Relaxed point defects in CaSrSi (P4/nmm)

Each is one defect in a periodic cell, named by the atoms that it adds and removes. Nearby atoms may have rearranged, and its site needn't be the most stable one. Unless it was free, the lattice is the bulk crystal's, which may come from another functional.

One Sr vacancy (Ca16Si16Sr15, charge -2), relaxed in r2SCAN+rVV10:
47
Lattice="0 9.8079 -7.7225 9.8079 0 -7.7225 -9.8079 0 -7.7225" pbc="T T T"
Sr -1.029 8.785 -20.167
Sr 1.205 5.986 -18.287
Si -1.199 3.649 -17.26
Si -6.162 8.611 -17.259
Si -1.378 8.43 -17.142
Si 3.832 8.43 -17.135
Ca 1.224 8.618 -15.665
Ca -1.21 1.225 -15.45
Ca -3.63 3.695 -15.387
Ca 1.221 3.659 -15.442
Ca -1.245 6.08 -15.381
Ca 3.692 6.074 -15.4
Ca -6.116 6.18 -15.395
Ca -8.584 8.599 -15.447
Ca -3.731 8.565 -15.384
Ca 6.181 8.565 -15.384
Si 1.223 1.225 -13.718
Si -3.684 6.131 -13.653
Si 1.224 6.149 -13.685
Si 6.12 6.124 -13.646
Sr -6.159 3.655 -12.704
Sr -1.199 8.629 -12.706
Sr 3.645 8.588 -12.702
Sr -1.049 3.482 -12.441
Sr 3.484 3.497 -12.449
Sr -6.323 8.768 -12.439
Sr -3.832 1.204 -10.565
Sr 6.25 1.234 -10.56
Sr -3.671 6.136 -10.555
Sr 6.134 6.129 -10.553
Sr 1.212 6.264 -10.561
Si -6.164 3.644 -9.538
Si -1.201 8.608 -9.537
Si -1.378 3.838 -9.414
Si 3.827 3.822 -9.419
Ca -1.191 1.228 -7.95
Ca 3.639 1.224 -7.932
Ca 1.224 3.642 -7.937
Ca -6.15 1.225 -7.716
Ca -3.733 3.692 -7.674
Ca -1.246 6.183 -7.659
Si -3.658 1.224 -5.963
Si 1.22 1.225 -6.019
Si 6.114 1.23 -5.962
Si 1.23 6.114 -5.962
Sr -1.215 3.648 -4.985
Sr 1.232 1.225 -2.847

One interstitial Si atom (Ca16Si17Sr16, charge +2), relaxed in r2SCAN+rVV10:
49
Lattice="0 9.8079 -7.7225 9.8079 0 -7.7225 -9.8079 0 -7.7225" pbc="T T T"
Sr -1.16 8.566 -20.312
Sr 1.092 5.998 -18.236
Si -6.103 8.45 -17.29
Si -1.156 3.694 -17.193
Si -1.295 8.561 -17.189
Si 3.691 8.655 -17.128
Ca 3.67 6.209 -15.509
Ca 1.186 8.6 -15.478
Ca 1.315 3.704 -15.42
Ca -1.225 6.127 -15.384
Ca -3.767 8.551 -15.418
Ca 6.174 8.604 -15.422
Si 1.501 1.17 -13.772
Si 6.136 6.143 -13.652
Si -3.675 6.109 -13.649
Si 1.227 6.148 -13.649
Si 3.678 1.223 -12.879
Sr -6.092 3.673 -12.618
Sr -1.272 3.723 -12.584
Sr -1.18 8.527 -12.586
Sr 3.641 8.58 -12.621
Sr 3.736 4.266 -12.467
Sr -6.185 7.987 -12.465
Sr -3.559 1.176 -10.623
Sr 5.815 1.187 -10.566
Sr 1.544 1.261 -10.566
Sr -3.581 6.112 -10.516
Sr 1.135 6.136 -10.514
Sr 6.264 6.26 -10.512
Si -6.155 3.805 -9.566
Si -1.276 3.693 -9.469
Si -1.172 8.563 -9.47
Si 3.665 3.602 -9.406
Ca -6.13 1.224 -8.153
Ca -1.278 1.226 -7.8
Ca 8.635 1.222 -7.801
Ca -3.763 3.733 -7.785
Ca 6.171 3.656 -7.755
Ca 3.689 6.046 -7.785
Ca 1.315 8.521 -7.784
Ca 1.183 3.652 -7.698
Ca -1.225 6.128 -7.67
Ca 3.68 1.224 -7.557
Si 1.099 1.203 -5.966
Si 6.26 1.244 -5.965
Si -3.954 1.279 -6.049
Si 1.219 6.113 -5.928
Sr -1.288 3.691 -4.876
Sr 1.107 1.264 -2.902

One interstitial Si atom (Ca16Si17Sr16, charge +4), relaxed in r2SCAN+rVV10:
49
Lattice="0 9.8079 -7.7225 9.8079 0 -7.7225 -9.8079 0 -7.7225" pbc="T T T"
Sr -1.297 8.495 -20.302
Sr 1.142 6.06 -18.308
Si 3.672 8.944 -17.544
Si -1.078 3.634 -17.165
Si -6.134 8.486 -17.189
Si -1.372 8.625 -17.162
Ca 3.678 6.366 -15.658
Ca 1.134 8.677 -15.5
Ca 6.223 8.683 -15.497
Ca 1.328 3.771 -15.393
Ca -1.225 6.129 -15.443
Ca -8.486 8.487 -15.395
Ca -3.779 8.488 -15.393
Ca -0.988 1.225 -15.233
Si -3.728 5.989 -13.732
Si 1.276 6.272 -13.732
Si 6.088 6.277 -13.727
Si 1.586 1.219 -13.347
Sr 3.686 4.152 -12.765
Sr -6.14 8.115 -12.761
Sr -6.127 3.682 -12.583
Sr -1.289 3.751 -12.58
Sr -1.163 8.505 -12.576
Sr 3.673 8.578 -12.58
Si 3.684 1.232 -11.569
Sr -3.675 1.223 -10.59
Sr -3.603 6.077 -10.589
Sr 1.15 6.182 -10.592
Sr 6.214 6.195 -10.585
Sr 0.746 1.214 -10.413
Sr 6.618 1.229 -10.41
Si 3.69 3.31 -9.827
Si -6.124 3.774 -9.467
Si -1.364 3.627 -9.438
Si -1.085 8.63 -9.437
Ca 3.679 5.893 -7.932
Ca -6.13 1.226 -7.76
Ca 1.134 3.574 -7.773
Ca 6.224 3.581 -7.778
Ca 3.679 1.225 -7.686
Ca -3.771 3.773 -7.672
Ca -1.225 6.129 -7.728
Ca -1.461 1.227 -7.511
Si 1.131 1.219 -5.981
Si 6.227 1.231 -5.981
Si 1.27 5.983 -6.006
Si -4.04 1.237 -5.62
Sr -1.16 3.763 -4.864
Sr 1.224 1.224 -2.868

One interstitial Si atom (Ca16Si17Sr16, charge -2), relaxed in r2SCAN+rVV10:
49
Lattice="0 9.8079 -7.7225 9.8079 0 -7.7225 -9.8079 0 -7.7225" pbc="T T T"
Sr -1.163 8.485 -20.236
Sr 1.493 6.216 -18.198
Si -1.276 3.626 -17.198
Si 3.718 8.568 -17.155
Si -1.17 8.612 -17.122
Si -6.024 8.324 -17.024
Ca 1.354 3.523 -15.629
Ca -1.18 6.069 -15.566
Ca -8.558 8.692 -15.51
Ca -3.664 3.703 -15.401
Ca -3.626 8.543 -15.407
Ca -1.206 1.25 -15.277
Ca 1.265 8.555 -15.309
Ca 6.109 8.62 -15.306
Ca -6.106 6.088 -15.203
Ca 3.697 6.214 -15.089
Si 1.125 6.026 -13.617
Si -3.576 6.096 -13.585
Si 6.307 6.182 -13.611
Si 1.251 1.207 -13.525
Sr 3.539 3.475 -12.552
Sr -6.13 3.59 -12.646
Sr -1.132 3.829 -12.554
Sr -1.322 8.214 -12.591
Sr -6.156 8.698 -12.562
Sr 3.645 9.388 -12.208
Sr 6.169 1.225 -10.503
Sr -3.469 1.388 -10.475
Sr 1.504 6.201 -10.528
Sr 5.888 6.165 -10.537
Sr 1.085 1.18 -10.38
Sr -3.779 6.201 -10.432
Si -6.63 2.063 -10.191
Si 3.689 3.731 -9.453
Si -1.314 8.646 -9.467
Si -1.229 3.649 -9.41
Si -5.972 4.133 -9.351
Ca 3.701 1.256 -7.821
Ca -1.181 6.192 -7.807
Ca 1.215 3.725 -7.713
Ca -6.098 1.13 -7.649
Ca -1.224 1.238 -7.529
Ca -3.656 3.718 -7.543
Si 1.299 1.277 -6.098
Si -3.68 1.19 -5.869
Si 6.118 1.298 -5.909
Si 1.184 6.211 -5.897
Sr -1.207 4.08 -4.834
Sr 0.402 1.201 -3.139

One interstitial Si atom (Ca16Si17Sr16, charge +1, atomic moments summing to 0.3 μB), relaxed in r2SCAN+rVV10:
49
Lattice="0 9.8079 -7.7225 9.8079 0 -7.7225 -9.8079 0 -7.7225" pbc="T T T"
Sr -1.116 8.6 -20.323
Sr 1.082 5.987 -18.248
Si -6.106 8.464 -17.298
Si -1.156 3.708 -17.199
Si -1.298 8.546 -17.199
Si 3.688 8.66 -17.101
Ca 3.672 6.203 -15.516
Ca -8.484 8.534 -15.48
Ca 1.179 8.604 -15.489
Ca 1.318 3.705 -15.404
Ca -1.226 6.128 -15.366
Ca -3.772 8.551 -15.4
Ca 6.177 8.608 -15.425
Si 1.423 1.195 -13.78
Si 6.123 6.158 -13.655
Si -3.683 6.095 -13.649
Si 1.233 6.161 -13.649
Si 3.68 1.216 -12.937
Sr -6.084 3.712 -12.632
Sr -1.226 3.661 -12.587
Sr 3.632 8.54 -12.632
Sr -1.223 8.592 -12.589
Sr 3.724 4.237 -12.44
Sr -6.173 8.008 -12.431
Sr -3.582 1.17 -10.622
Sr 5.774 1.189 -10.579
Sr 1.587 1.258 -10.578
Sr -3.549 6.091 -10.517
Sr 1.101 6.162 -10.517
Sr 6.273 6.263 -10.525
Si -6.153 3.793 -9.575
Si -1.282 3.713 -9.469
Si -1.165 8.546 -9.47
Si 3.669 3.598 -9.383
Ca -6.129 1.225 -8.143
Ca -1.298 1.225 -7.806
Ca 8.656 1.223 -7.805
Ca -3.772 3.724 -7.762
Ca 6.176 3.653 -7.766
Ca 3.686 6.052 -7.794
Ca 1.181 3.647 -7.701
Ca -1.224 6.13 -7.648
Ca 3.679 1.224 -7.543
Si -3.872 1.26 -6.059
Si 1.089 1.206 -5.964
Si 6.268 1.243 -5.965
Si 1.234 6.098 -5.932
Sr -1.332 3.656 -4.877
Sr 1.128 1.268 -2.898

One interstitial Si atom (Ca16Si17Sr16, charge +3, atomic moments summing to 0.3 μB), relaxed in r2SCAN+rVV10:
49
Lattice="0 9.8079 -7.7225 9.8079 0 -7.7225 -9.8079 0 -7.7225" pbc="T T T"
Sr -1.29 8.5 -20.322
Sr 1.151 6.061 -18.291
Si 3.667 8.934 -17.466
Si -1.103 3.644 -17.174
Si -6.131 8.477 -17.207
Si -1.348 8.615 -17.173
Ca 3.679 6.337 -15.625
Ca 1.161 8.674 -15.497
Ca 6.192 8.679 -15.497
Ca 1.323 3.738 -15.391
Ca -1.225 6.129 -15.443
Ca -8.488 8.515 -15.4
Ca -3.775 8.521 -15.391
Ca -1.017 1.225 -15.264
Si -3.718 6.012 -13.72
Si 1.269 6.247 -13.721
Si 6.098 6.252 -13.719
Si 1.581 1.21 -13.425
Sr 3.693 4.1 -12.729
Sr -6.145 8.163 -12.727
Sr -6.127 3.692 -12.586
Sr -1.291 3.747 -12.593
Sr -1.164 8.51 -12.593
Sr 3.674 8.565 -12.585
Si 3.683 1.229 -11.558
Sr -3.661 1.221 -10.584
Sr -3.612 6.076 -10.575
Sr 1.157 6.182 -10.578
Sr 6.208 6.195 -10.567
Sr 0.787 1.215 -10.449
Sr 6.576 1.235 -10.447
Si 3.69 3.321 -9.747
Si -6.127 3.781 -9.484
Si -1.341 3.638 -9.45
Si -1.108 8.623 -9.45
Ca 3.68 5.921 -7.902
Ca -6.129 1.225 -7.825
Ca 1.165 3.58 -7.774
Ca 6.195 3.586 -7.776
Ca -3.769 3.743 -7.676
Ca -1.225 6.13 -7.729
Ca 3.679 1.226 -7.626
Ca -1.433 1.227 -7.542
Si 1.125 1.222 -5.963
Si 6.233 1.23 -5.963
Si 1.258 6.008 -5.997
Si -4.035 1.24 -5.699
Sr -1.159 3.76 -4.88
Sr 1.209 1.225 -2.861

One interstitial Sr atom (Ca16Si16Sr17, charge +2), relaxed in r2SCAN+rVV10:
49
Lattice="0 9.8079 -7.7225 9.8079 0 -7.7225 -9.8079 0 -7.7225" pbc="T T T"
Sr -1.393 8.654 -20.38
Sr 1.253 6.196 -18.322
Si -1.17 3.581 -17.273
Si 3.587 8.51 -17.257
Si -1.122 8.457 -17.22
Ca -3.71 8.467 -15.701
Ca 1.266 3.571 -15.578
Ca 6.047 8.544 -15.574
Ca 3.654 6.06 -15.453
Ca -3.674 3.675 -15.442
Ca -1.163 6.03 -15.354
Ca 1.26 8.487 -15.28
Si 1.158 1.063 -13.734
Si -3.704 6.125 -13.748
Si 1.242 5.91 -13.631
Si 6.066 6.2 -13.629
Sr 3.467 2.924 -12.694
Sr -1.101 3.457 -12.658
Sr -6.298 3.681 -12.688
Sr -6.004 8.444 -12.681
Sr -1.569 8.576 -12.703
Sr 3.845 9.199 -12.7
Sr 3.65 6.065 -11.636
Sr 1.165 0.826 -10.568
Sr 6.229 1.33 -10.636
Sr -3.653 1.481 -10.568
Sr -3.756 5.919 -10.603
Sr 6.8 5.923 -10.585
Sr 0.504 6.188 -10.584
Si 3.768 3.635 -9.651
Si -1.327 8.536 -9.551
Si 3.558 8.488 -9.65
Si -6.081 3.606 -9.537
Si -1.375 3.663 -9.498
Ca 1.22 3.654 -7.984
Ca -6.171 1.074 -7.919
Ca 3.677 1.238 -7.923
Ca -1.243 1.156 -7.782
Ca 8.561 1.154 -7.792
Ca 3.655 6.062 -7.837
Ca 1.177 8.445 -7.725
Ca -3.753 3.632 -7.565
Ca -1.332 6.09 -7.63
Si -3.749 1.048 -6.054
Si 1.257 1.271 -6.052
Si 6.154 1.248 -6.014
Si 1.208 5.994 -6.029
Sr -0.935 3.546 -4.975
Sr 1.088 0.987 -2.908

One interstitial Ca atom (Ca17Si16Sr16, charge +2), relaxed in r2SCAN+rVV10:
49
Lattice="0 9.8079 -7.7225 9.8079 0 -7.7225 -9.8079 0 -7.7225" pbc="T T T"
Sr -1.316 8.503 -20.35
Sr 1.145 6.033 -18.265
Si 3.662 8.66 -17.353
Si -1.114 3.668 -17.185
Si -6.127 8.563 -17.203
Si -1.336 8.59 -17.185
Ca 3.675 6.241 -15.601
Ca 1.207 8.641 -15.508
Ca 6.142 8.648 -15.519
Ca 1.294 3.688 -15.37
Ca -1.225 6.129 -15.444
Ca -8.521 8.562 -15.383
Ca -3.745 8.569 -15.371
Ca -1.113 1.221 -15.292
Si -3.691 6.028 -13.699
Si 1.241 6.231 -13.7
Si 6.122 6.241 -13.706
Si 1.305 1.208 -13.538
Sr 3.702 4.326 -12.671
Sr -6.153 7.934 -12.669
Sr -6.127 3.612 -12.631
Sr -1.297 3.755 -12.62
Sr -1.152 8.501 -12.622
Sr 3.677 8.648 -12.634
Ca 3.681 1.227 -11.587
Sr -3.742 1.225 -10.538
Sr 0.58 1.202 -10.501
Sr 6.779 1.247 -10.5
Sr -3.6 6.06 -10.546
Sr 1.146 6.201 -10.548
Sr 6.213 6.215 -10.543
Si 3.695 3.6 -9.632
Si -6.132 3.697 -9.481
Si -1.326 3.663 -9.468
Si -1.125 8.595 -9.47
Ca 3.683 6.018 -7.877
Ca 3.679 1.226 -7.792
Ca 1.215 3.611 -7.796
Ca 6.15 3.617 -7.787
Ca -6.13 1.226 -7.656
Ca -3.739 3.698 -7.66
Ca -1.225 6.13 -7.725
Ca -1.337 1.229 -7.572
Si 1.207 1.229 -5.964
Si 6.15 1.224 -5.966
Si 1.236 6.019 -5.984
Si -3.754 1.244 -5.816
Sr -1.137 3.759 -4.902
Sr 1.291 1.223 -2.811

Si in place of one Sr atom (Ca16Si17Sr15, charge +2), loosely relaxed in r2SCAN+rVV10:
48
Lattice="0 9.8079 -7.7225 9.8079 0 -7.7225 -9.8079 0 -7.7225" pbc="T T T"
Sr -1.185 8.286 -20.358
Sr 1.591 5.965 -18.283
Si -1.204 8.997 -17.363
Si -6.13 8.637 -17.21
Si -1.074 3.613 -17.127
Si 3.836 8.329 -17.115
Ca -1.156 6.244 -15.671
Ca 1.298 8.719 -15.649
Ca -3.604 3.745 -15.441
Ca 6.21 8.52 -15.42
Ca -3.709 8.667 -15.362
Ca 1.249 3.726 -15.321
Ca -8.569 8.533 -15.334
Ca -1.249 1.225 -15.192
Ca 3.759 6.057 -15.2
Ca -6.055 6.204 -15.198
Si 6.364 6.039 -13.707
Si -3.443 6.21 -13.721
Si 1.184 6.248 -13.714
Si 0.854 1.219 -12.949
Sr 3.594 8.871 -12.752
Sr -6.184 3.39 -12.728
Sr -1.213 3.964 -12.646
Sr -1.113 8.356 -12.551
Sr 3.481 3.285 -12.305
Sr -6.346 8.947 -12.313
Sr -3.716 1.207 -10.657
Si -0.277 1.223 -10.703
Sr -3.97 6.127 -10.633
Sr 5.825 6.152 -10.627
Sr 1.584 6.269 -10.575
Sr 6.533 1.204 -10.527
Si -1.165 3.27 -9.646
Si -6.124 3.636 -9.479
Si 3.819 3.953 -9.399
Si -1.094 8.638 -9.414
Ca 3.701 1.236 -8.136
Ca -1.157 6.012 -7.953
Ca 1.302 3.557 -7.907
Ca -6.116 1.23 -7.769
Ca -3.707 3.597 -7.644
Ca -1.232 1.235 -7.45
Si 5.969 1.236 -6.062
Si 1.302 1.228 -5.956
Si 1.183 6.034 -5.976
Si -3.839 1.228 -5.856
Sr -1.131 3.915 -4.812
Sr 1.126 1.231 -2.843

Si in place of one Sr atom (Ca16Si17Sr15, charge -2), relaxed in r2SCAN+rVV10:
48
Lattice="0 9.8079 -7.7225 9.8079 0 -7.7225 -9.8079 0 -7.7225" pbc="T T T"
Sr -0.814 8.843 -20.153
Sr 1.196 5.784 -18.348
Si -1.266 3.62 -17.276
Si -6.107 8.561 -17.297
Si -1.424 8.395 -17.174
Si 3.886 8.407 -17.162
Ca 1.229 8.493 -15.794
Ca 1.227 3.638 -15.512
Ca -1.287 6.006 -15.418
Ca 3.731 6 -15.445
Ca -6.155 6.229 -15.326
Ca -3.684 8.545 -15.294
Ca 6.141 8.543 -15.268
Si 1.231 1.219 -13.882
Si 1.221 6.11 -13.755
Si -3.695 6.017 -13.692
Si 6.111 5.988 -13.688
Si -8.576 6.387 -13.607
Sr -1.016 8.608 -12.757
Sr 3.453 8.573 -12.759
Sr -5.772 3.569 -12.636
Sr -0.934 3.418 -12.47
Sr 3.381 3.415 -12.475
Sr -6.462 8.772 -12.453
Sr -3.813 0.873 -10.607
Sr 6.232 0.865 -10.589
Sr -3.563 6.281 -10.596
Sr 6.051 6.279 -10.605
Sr 1.206 6.109 -10.542
Si 1.217 2.846 -10.056
Si -6.088 3.607 -9.56
Si -1.26 8.558 -9.567
Si -0.972 3.885 -9.357
Si 3.411 3.866 -9.362
Ca -0.902 1.226 -8.096
Ca 3.365 1.225 -8.075
Ca 6.033 3.618 -7.853
Ca 1.223 8.635 -7.891
Ca -6.101 1.207 -7.76
Ca 8.554 1.214 -7.77
Ca -3.589 3.605 -7.844
Ca -1.213 6.227 -7.562
Ca 1.222 3.73 -7.221
Si -3.652 1.213 -5.983
Si 6.108 1.239 -5.987
Si 1.222 1.049 -5.911
Sr -1.597 3.521 -4.905
Sr 1.245 1.299 -2.832

Si in place of one Sr atom (Ca16Si17Sr15, charge -4), loosely relaxed in r2SCAN+rVV10:
48
Lattice="0 9.8079 -7.7225 9.8079 0 -7.7225 -9.8079 0 -7.7225" pbc="T T T"
Sr -1.292 8.492 -20.292
Sr 2.947 9.375 -19.804
Sr 1.157 5.964 -18.304
Si -1.259 3.681 -17.278
Si -6.128 8.544 -17.283
Si -1.375 8.438 -17.196
Si 3.895 8.341 -17.117
Ca 1.257 8.692 -15.761
Ca 1.155 3.667 -15.488
Ca 3.7 6.05 -15.444
Ca 6.148 8.504 -15.423
Ca -1.231 6.072 -15.325
Ca -3.741 8.584 -15.323
Ca -3.591 3.637 -15.237
Ca -6.177 6.218 -15.238
Si 1.152 1.145 -14.077
Si -3.689 6.128 -13.753
Si 1.274 6.18 -13.731
Si 6.102 6.097 -13.56
Sr -6.245 3.571 -12.682
Sr 3.682 3.659 -12.656
Sr 3.608 8.527 -12.724
Sr -1.093 8.703 -12.695
Sr -0.411 2.917 -12.063
Sr -3.641 6.167 -10.709
Sr -3.843 1.145 -10.572
Sr 6.011 1.28 -10.592
Sr 1.301 5.995 -10.61
Si 2.296 2.283 -10.369
Sr 6.093 6.101 -10.404
Si -1.264 8.553 -9.573
Si -6.216 3.601 -9.548
Si 3.827 3.837 -9.369
Si -1.459 3.897 -9.393
Ca -1.123 1.258 -8.033
Ca 3.607 1.192 -7.915
Ca 1.193 3.599 -7.914
Ca -6.143 1.157 -7.78
Ca 8.485 1.193 -7.822
Ca 1.19 8.486 -7.832
Ca -3.759 3.701 -7.731
Ca -1.299 6.152 -7.706
Si -3.641 1.283 -6
Si 6.09 1.109 -5.93
Si 1.196 1.2 -5.943
Si 1.109 6.097 -5.931
Sr -1.286 3.629 -4.998
Sr 1.196 1.212 -2.769

Si in place of one Sr atom (Ca16Si17Sr15, charge +1, atomic moments summing to 0.3 μB), relaxed in r2SCAN+rVV10:
48
Lattice="0 9.8079 -7.7225 9.8079 0 -7.7225 -9.8079 0 -7.7225" pbc="T T T"
Sr -1.176 8.321 -20.336
Sr 1.577 5.954 -18.277
Si -1.239 8.941 -17.336
Si -6.155 8.636 -17.201
Si -1.084 3.612 -17.14
Si 3.838 8.315 -17.118
Ca -1.157 6.247 -15.671
Ca 1.281 8.747 -15.694
Ca -3.606 3.744 -15.443
Ca 6.209 8.517 -15.425
Ca -3.707 8.66 -15.377
Ca 1.235 3.708 -15.311
Ca -8.584 8.551 -15.322
Ca -1.258 1.224 -15.205
Ca 3.749 6.056 -15.198
Ca -6.066 6.203 -15.198
Si 6.356 6.051 -13.704
Si -3.453 6.202 -13.721
Si 1.183 6.243 -13.712
Si 0.851 1.219 -12.962
Sr 3.597 8.883 -12.751
Sr -6.192 3.384 -12.735
Sr -1.194 3.929 -12.631
Sr -1.109 8.36 -12.579
Sr 3.474 3.27 -12.315
Sr -6.353 8.948 -12.323
Sr -3.619 1.218 -10.666
Sr -3.959 6.105 -10.633
Sr 5.826 6.178 -10.624
Sr 1.571 6.28 -10.574
Si -0.113 1.231 -10.538
Sr 6.541 1.203 -10.53
Si -1.218 3.333 -9.619
Si -6.148 3.633 -9.477
Si 3.821 3.961 -9.409
Si -1.102 8.631 -9.432
Ca 3.677 1.235 -8.162
Ca 1.284 3.527 -7.946
Ca -1.154 6.012 -7.944
Ca -6.106 1.229 -7.774
Ca -3.707 3.606 -7.656
Ca -1.223 1.235 -7.471
Si 5.956 1.236 -6.073
Si 1.187 6.041 -5.968
Si -3.823 1.227 -5.863
Si 1.299 1.228 -5.948
Sr -1.13 3.915 -4.833
Sr 1.127 1.228 -2.828

Si in place of one Sr atom (Ca16Si17Sr15, charge -1, atomic moments summing to 0.3 μB), relaxed in r2SCAN+rVV10:
48
Lattice="0 9.8079 -7.7225 9.8079 0 -7.7225 -9.8079 0 -7.7225" pbc="T T T"
Sr -0.832 8.839 -20.153
Sr 1.213 5.778 -18.352
Si -1.262 3.595 -17.28
Si -6.108 8.524 -17.3
Si -1.424 8.415 -17.168
Si 3.881 8.413 -17.161
Ca 1.229 8.488 -15.791
Ca 1.226 3.628 -15.514
Ca 3.721 5.999 -15.452
Ca -1.27 6.005 -15.444
Ca -6.157 6.218 -15.289
Ca -3.697 8.524 -15.284
Ca 6.152 8.52 -15.277
Si 1.225 1.226 -13.854
Si 1.224 6.099 -13.761
Si -3.665 5.978 -13.703
Si 6.106 5.97 -13.693
Si -8.583 6.388 -13.6
Sr -1.02 8.569 -12.761
Sr 3.482 8.562 -12.768
Sr -5.762 3.559 -12.632
Sr -0.952 3.484 -12.502
Sr 3.403 3.476 -12.502
Sr -6.507 8.822 -12.433
Sr -3.805 0.862 -10.603
Sr 6.248 0.851 -10.597
Sr 1.229 6.228 -10.556
Sr -3.623 6.3 -10.618
Sr 6.081 6.3 -10.614
Si 1.225 3.048 -10.14
Si -6.092 3.592 -9.561
Si -1.254 8.522 -9.57
Si -0.934 3.83 -9.339
Si 3.378 3.832 -9.335
Ca -0.989 1.194 -8.006
Ca 3.448 1.194 -7.997
Ca -3.606 3.605 -7.851
Ca 6.056 3.61 -7.851
Ca 1.223 8.634 -7.872
Ca -6.105 1.193 -7.762
Ca 8.554 1.198 -7.766
Ca -1.206 6.211 -7.557
Ca 1.22 3.73 -7.201
Si -3.649 1.213 -5.993
Si 6.092 1.22 -5.999
Si 1.227 1.03 -5.942
Sr -1.612 3.542 -4.901
Sr 1.228 1.296 -2.868

Si in place of one Ca atom (Ca15Si17Sr16, charge +2), loosely relaxed in r2SCAN+rVV10:
48
Lattice="0 9.8079 -7.7225 9.8079 0 -7.7225 -9.8079 0 -7.7225" pbc="T T T"
Sr -1.401 8.482 -20.349
Sr 1.166 6.311 -18.29
Si 3.674 8.541 -17.256
Si -1.237 3.669 -17.22
Si -1.216 8.589 -17.229
Si -6.126 8.961 -17.011
Ca 1.234 3.668 -15.45
Ca -1.227 6.132 -15.464
Ca -6.128 6.133 -15.421
Ca 3.675 6.126 -15.417
Ca -8.565 8.602 -15.448
Ca -3.686 8.592 -15.448
Ca 1.246 8.603 -15.443
Ca 6.104 8.607 -15.446
Si 1.6 1.23 -13.883
Si -3.673 6.125 -13.672
Si 1.218 6.133 -13.672
Si 6.129 6.135 -13.682
Sr 3.672 3.594 -12.727
Sr -6.119 8.668 -12.726
Sr -1.409 3.789 -12.592
Sr -1.044 8.476 -12.61
Sr -6.132 3.666 -12.499
Sr 3.674 8.6 -12.499
Sr 1.181 1.226 -10.675
Sr 6.179 1.228 -10.676
Sr 6.188 5.943 -10.568
Sr 1.178 5.957 -10.555
Sr -3.628 6.299 -10.553
Sr -3.724 1.223 -10.449
Si -1.213 3.665 -9.487
Si 3.68 3.715 -9.538
Si -1.241 8.599 -9.496
Si -6.134 3.3 -9.289
Si -6.131 1.227 -7.729
Ca -1.226 1.223 -7.727
Ca 3.677 1.227 -7.749
Ca 8.581 1.227 -7.725
Ca -3.697 3.659 -7.727
Ca 1.253 3.654 -7.727
Ca 6.104 3.658 -7.726
Ca -1.226 6.134 -7.742
Si -4.051 1.224 -6.161
Si 1.226 6.123 -5.959
Si 1.204 1.227 -5.913
Si 6.148 1.232 -5.914
Sr -1.056 3.78 -4.884
Sr 1.269 1.239 -2.723

Si in place of one Ca atom (Ca15Si17Sr16, charge -2), relaxed in r2SCAN+rVV10:
48
Lattice="0 9.8079 -7.7225 9.8079 0 -7.7225 -9.8079 0 -7.7225" pbc="T T T"
Sr -0.999 8.47 -20.285
Sr 1.367 5.875 -18.289
Si -6.13 8.681 -17.448
Si -1.117 3.599 -17.142
Si 3.694 8.41 -17.143
Si -1.36 8.662 -17.139
Ca -3.664 3.753 -15.483
Ca -1.24 6.131 -15.539
Ca 1.188 8.505 -15.48
Ca -8.361 8.97 -15.45
Ca 1.449 3.287 -15.417
Ca 6.149 8.5 -15.401
Ca -3.934 8.979 -15.418
Ca -1.245 1.214 -15.254
Ca 3.661 6.008 -15.34
Ca -6.136 6.249 -15.342
Si 1.192 6.032 -13.714
Si 6.117 6.003 -13.705
Si -3.672 6.225 -13.708
Si 0.995 1.22 -13.298
Sr -6.097 3.513 -12.811
Sr 3.624 8.756 -12.811
Sr -1.094 3.797 -12.608
Sr -1.384 8.466 -12.61
Sr 3.699 3.34 -12.506
Sr -6.186 8.913 -12.501
Sr -3.499 1.189 -10.703
Sr 1.332 6.296 -10.555
Sr 5.96 6.379 -10.571
Sr -3.801 5.976 -10.544
Sr 6.395 1.156 -10.324
Sr 0.931 1.298 -10.332
Si -6.159 3.576 -9.718
Si -1.33 3.63 -9.424
Si 3.638 3.851 -9.427
Si -1.144 8.63 -9.427
Si -6.143 1.22 -8.768
Ca 3.668 1.229 -7.946
Ca -1.235 6.131 -7.773
Ca -3.921 3.29 -7.728
Ca 1.187 3.764 -7.675
Ca -1.233 1.238 -7.532
Si 1.332 1.219 -6.093
Si 6.001 1.235 -6.086
Si 1.221 6.263 -5.978
Si -3.47 1.234 -5.573
Sr -1.477 3.792 -4.843
Sr 1.023 1.259 -2.989

Si in place of one Ca atom (Ca15Si17Sr16, charge -1, atomic moments summing to 0.3 μB), relaxed in r2SCAN+rVV10:
48
Lattice="0 9.8079 -7.7225 9.8079 0 -7.7225 -9.8079 0 -7.7225" pbc="T T T"
Sr -1.029 8.465 -20.3
Sr 1.331 5.924 -18.289
Si -6.115 8.729 -17.364
Si -1.143 3.614 -17.159
Si 3.691 8.411 -17.16
Si -1.334 8.646 -17.159
Ca -3.674 3.748 -15.479
Ca -1.239 6.131 -15.534
Ca 1.196 8.513 -15.477
Ca -8.418 8.912 -15.451
Ca 1.388 3.347 -15.416
Ca 6.137 8.511 -15.4
Ca -3.863 8.906 -15.415
Ca -1.261 1.219 -15.276
Ca 3.66 6.027 -15.328
Ca -6.136 6.233 -15.33
Si 1.191 6.042 -13.702
Si 6.121 6.015 -13.7
Si -3.669 6.218 -13.699
Si 1.036 1.215 -13.361
Sr -6.094 3.501 -12.765
Sr 3.619 8.763 -12.766
Sr -1.12 3.809 -12.608
Sr -1.353 8.45 -12.611
Sr 3.693 3.362 -12.534
Sr -6.177 8.894 -12.531
Sr -3.472 1.193 -10.68
Sr 6.002 6.333 -10.567
Sr -3.77 6.019 -10.542
Sr 1.298 6.244 -10.549
Sr 6.382 1.166 -10.373
Sr 0.948 1.286 -10.371
Si -6.157 3.53 -9.638
Si -1.306 3.635 -9.439
Si 3.639 3.851 -9.441
Si -1.169 8.627 -9.439
Si -6.155 1.225 -8.76
Ca 3.665 1.228 -7.944
Ca -1.237 6.131 -7.774
Ca -3.861 3.358 -7.728
Ca 1.195 3.75 -7.679
Ca -1.216 1.234 -7.556
Si 1.331 1.215 -6.06
Si 5.998 1.24 -6.061
Si 1.214 6.248 -5.976
Si -3.517 1.239 -5.646
Sr -1.444 3.798 -4.857
Sr 0.989 1.258 -2.958
